Relaxed surfaces of Ba4SnO6 (R-3c)

Miller indices refer to the conventional cell with roughly a = 10.3 Å, c = 12.9 Å. A slab's termination, or an adsorbate's site, needn't be the most stable one. Unless it was free, the lattice is the bulk crystal's, which may come from another functional.

A (11-20) slab (16 Ba, 24 O and 4 Sn atoms), relaxed in r2SCAN:
44
Lattice="7.3601 0 0 0.1091 10.4467 0 0 0 24.7492" pbc="T T F"
Ba 1.075 0.742 8.12
Ba 2.659 4.481 8.12
O 0.606 6.273 8.128
O 3.238 9.397 8.128
Ba 5.602 7.835 8.473
O 3.196 1.887 8.85
O 0.539 3.337 8.85
O 5.229 5.252 9.129
O 5.975 10.418 9.129
Ba 5.547 2.612 9.51
Ba 1.922 7.835 9.688
Sn 3.789 0.003 9.752
Sn 7.306 5.22 9.752
O 2.03 5.271 10.481
O 1.814 10.4 10.481
O 6.96 7.054 10.793
O 4.244 8.616 10.793
Ba 1.867 2.612 11.338
O 4.349 1.123 11.432
O 6.746 4.101 11.432
Ba 4.529 5.94 11.705
Ba 6.675 9.73 11.705
Ba 0.849 5.94 13.045
Ba 2.995 9.73 13.045
O 0.669 1.123 13.317
O 3.066 4.101 13.317
Ba 5.547 2.612 13.412
O 3.28 7.054 13.956
O 0.564 8.616 13.956
O 5.71 5.271 14.269
O 5.494 10.4 14.269
Sn 0.109 0.003 14.997
Sn 3.626 5.22 14.997
Ba 5.602 7.835 15.061
Ba 1.867 2.612 15.239
O 1.549 5.252 15.62
O 2.295 10.418 15.62
O 6.876 1.887 15.9
O 4.219 3.337 15.9
Ba 1.922 7.835 16.276
Ba 4.756 0.742 16.629
Ba 6.339 4.481 16.629
O 4.286 6.273 16.621
O 6.918 9.397 16.621

A (12-32) slab (32 Ba, 48 O and 8 Sn atoms), relaxed in r2SCAN:
88
Lattice="10.4473 0 0 0.0769 12.7164 0 0 0 27.8037" pbc="T T F"
Ba 8.084 3.47 7.232
O 10.147 2.627 8.272
O 9.141 5.528 8.259
Ba 0.551 7.332 8.28
Ba 2.083 2.068 8.427
O 1.632 4.893 8.363
O 6.482 2.313 8.499
O 1.087 12.39 8.952
Ba 6.417 12.663 9.031
O 8.72 11.577 9.289
O 1.819 9.47 9.434
Sn 10.414 4.324 9.458
Sn 10.501 10.658 9.535
O 9.516 8.851 9.86
Ba 4.644 8.656 10.083
Ba 8.019 6.546 10.341
O 5.391 6.068 10.367
Ba 9.672 1.141 10.465
Ba 2.895 5.283 10.545
O 8.802 3.776 10.614
O 1.321 3.111 10.663
O 0.325 6.042 10.715
Ba 2.794 11.741 10.709
O 4.267 1.132 10.856
Ba 6.201 3.227 10.909
O 5.306 11.011 11.013
O 7.129 0.578 11.378
O 0.289 11.124 11.524
Ba 7.949 10.458 11.717
O 3.511 7.587 12.028
O 6.413 8.23 11.989
Ba 0.898 8.344 12.052
Sn 5.3 0.042 12.328
Sn 5.294 6.425 12.442
O 7.115 5.372 12.719
O 4.132 4.734 12.841
Ba 2.752 2.318 12.932
Ba 9.933 4.436 12.934
O 3.556 12.175 13.23
O 0.154 1.57 13.35
O 5.436 1.739 13.589
O 6.485 11.659 13.75
Ba 8.011 1.073 13.75
Ba 4.611 9.612 13.756
Ba 0.921 11.655 14.048
Ba 7.89 7.477 14.054
O 9.493 9.608 14.054
O 10.466 6.812 14.215
O 5.3 6.98 14.454
O 1.975 9.092 14.574
Ba 5.968 4.114 14.87
Ba 2.702 6.232 14.871
O 1.323 3.816 14.963
O 8.786 3.178 15.084
Sn 0.16 2.126 15.362
Sn 0.154 8.508 15.475
Ba 4.556 0.206 15.752
O 9.488 0.32 15.815
O 1.943 0.963 15.776
Ba 8.03 10.808 16.086
O 5.242 10.143 16.28
O 8.773 7.972 16.425
O 0.225 10.256 16.79
Ba 9.701 5.323 16.895
O 1.187 7.418 16.947
O 5.129 2.508 17.089
O 4.133 5.439 17.141
Ba 2.737 9.525 17.095
O 7.099 4.774 17.189
Ba 2.559 3.267 17.259
Ba 6.23 7.409 17.339
O 0.063 2.482 17.437
Ba 7.883 2.004 17.462
Ba 0.887 12.611 17.72
O 6.462 12.416 17.943
Sn 5.488 4.226 18.346
Sn 5.478 10.609 18.269
O 3.712 11.797 18.37
O 7.259 9.69 18.514
Ba 9.562 8.604 18.773
O 4.444 8.876 18.851
O 9.42 6.237 19.305
O 3.822 3.657 19.441
Ba 3.371 6.482 19.377
Ba 4.903 1.219 19.524
O 6.76 3.022 19.545
O 5.754 5.923 19.532
Ba 7.818 5.081 20.572

A (10-11) slab (16 Ba, 24 O and 4 Sn atoms), relaxed in r2SCAN with the first 15 atoms held:
44
Lattice="7.3601 0 0 -0.0546 7.3599 0 0 0 29.6814" pbc="T T F"
Sn 7.251 0.108 12.411
O 1.847 6.933 12.848
O 0.308 2.123 12.95
Ba 4.355 5.634 13.243
O 3.099 3.262 14.081
Ba 5.384 1.962 14.251
Ba 0.675 4.633 14.251
O 6.646 7.047 14.422
Ba 1.704 0.961 15.26
O 5.528 4.248 15.553
O 2.966 5.822 15.655
Sn 3.516 3.815 16.091
O 4.067 1.808 16.527
O 1.505 3.383 16.63
Ba 5.329 6.67 16.923
Ba 2.033 0.875 8.152
O 5.575 4.391 8.525
O 3.035 5.883 8.577
O 4.188 1.829 9.033
Sn 3.711 3.893 8.953
O 1.787 3.199 9.195
Ba 5.359 6.75 9.54
O 0.529 0.494 10.337
Ba 6.462 2.884 10.432
Ba 1.55 5.44 10.602
O 3.921 4.248 10.976
Ba 2.769 1.919 11.667
O 5.272 0.696 11.924
O 6.713 5.502 11.902
O 0.336 0.603 17.924
Ba 1.594 5.693 17.869
Ba 6.306 2.945 18
O 3.923 4.405 18.056
Ba 2.675 1.943 19.016
O 6.738 5.404 19.193
O 5.096 0.687 19.443
Sn 7.178 0.108 19.926
O 1.749 6.793 20.262
Ba 4.322 5.565 20.392
O 7.33 2.164 20.507
O 3.23 3.387 21.154
Ba 0.794 4.532 21.379
O 6.351 6.762 21.703
Ba 5.108 1.703 21.801

A (01-11) slab (40 Ba, 60 O and 10 Sn atoms), relaxed in r2SCAN with the first 38 atoms held:
110
Lattice="10.3702 0 0 -5.1851 15.671 0 0 0 28.0757" pbc="T T F"
O 3.461 2.684 11.841
Ba -1.882 12.964 11.803
Sn 5.185 13.994 12.198
O 1.724 9.633 12.555
Ba 1.882 15.023 12.593
O 6.222 2.002 12.816
Ba 1.421 4.424 12.811
Ba 5.185 4.424 12.811
O 6.222 6.845 12.806
O 5.872 12.073 12.8
O 0.687 12.445 12.823
Ba 7.067 9.495 13.029
O -3.461 14.885 13.068
Sn 0 10.524 13.425
O 3.461 6.163 13.781
Ba 3.303 11.554 13.82
Ba 0 0.954 14.038
Ba 3.764 0.954 14.038
O -1.037 3.375 14.033
O -0.687 8.604 14.026
O 4.498 8.975 14.049
O 4.148 14.203 14.043
Ba -1.882 6.025 14.256
O -1.724 11.415 14.294
Sn 5.185 7.055 14.651
O 1.724 2.694 15.008
Ba 1.882 8.084 15.046
O 5.872 5.134 15.253
O 0.687 5.505 15.276
O 1.037 10.734 15.269
Ba -3.764 13.155 15.264
Ba 0 13.155 15.264
O 1.037 15.577 15.26
Ba 7.067 2.555 15.483
O 6.909 7.946 15.521
Sn 0 3.585 15.878
O -1.724 14.895 16.235
Ba 3.303 4.615 16.273
O 5.977 10.021 7.768
O 1.111 5.091 8.054
Ba 1.498 7.515 8.108
Ba 6.708 2.933 8.234
O 4.782 6.722 8.741
Sn 4.991 8.676 8.744
Ba -0.239 14.653 8.732
O 1.912 13.609 8.78
O 8.585 4.296 9.019
Ba -1.98 10.128 9.036
O 4.22 1.797 9.093
O -0.703 7.974 9.095
Ba 3.282 4.3 9.325
O 3.207 9.377 9.308
Ba 3.661 15.041 9.306
O -0.989 12.428 9.443
Sn 0.028 4.884 9.708
O 6.954 1.102 9.952
Ba 5.154 11.649 9.95
Ba 7.182 6.305 10.147
Ba 1.384 11.617 10.295
O -4.252 13.953 10.336
O 5.897 3.832 10.396
O 0.711 3.154 10.478
O 6.036 9.01 10.464
Ba 1.924 0.842 10.606
O 1.708 6.086 10.584
Sn 5.186 1.781 10.925
O 3.507 13.078 11.345
O -0.641 15.546 11.394
Ba 8.515 2.79 11.473
O -1.003 5.449 11.48
Ba 0.01 7.885 11.506
O -1.1 10.288 11.639
O 9.578 0.252 11.674
Ba 3.675 7.981 11.731
Ba -1.406 9.604 16.333
O 9.594 1.641 16.403
O 4.491 2.07 16.548
O 4.126 7.351 16.465
Ba 5.241 9.702 16.455
O 4.263 12.16 16.582
O 8.711 4.506 16.757
Ba 3.277 14.809 16.815
Sn 5.217 0.179 17.176
Ba 1.94 1.099 17.388
O -3.292 11.477 17.535
O 1.025 8.582 17.624
O 0.723 13.831 17.644
O 0.957 3.61 17.731
Ba 6.637 5.957 17.763
O 6.892 1.092 17.94
Ba 0.087 5.885 18.14
O -4.479 14.33 18.068
Ba 1.924 11.58 18.158
Sn 5.306 12.275 18.383
O 4.139 5.267 18.654
Ba 8.763 2.562 18.772
O -1.797 8.086 18.777
Ba -1.732 13.496 18.764
O 3.997 0.333 18.859
O 4.796 10.252 18.932
Ba 3.381 7.561 19.008
Ba 4.958 2.912 19.277
O 7.098 4.063 19.337
Sn -0.019 8.829 19.326
O 3.641 13.097 19.294
O -0.436 10.744 19.442
Ba -3.197 10.138 19.95
O -3.922 12.534 20.217
O 1.044 7.54 20.302
Ba 5.083 14.446 20.545
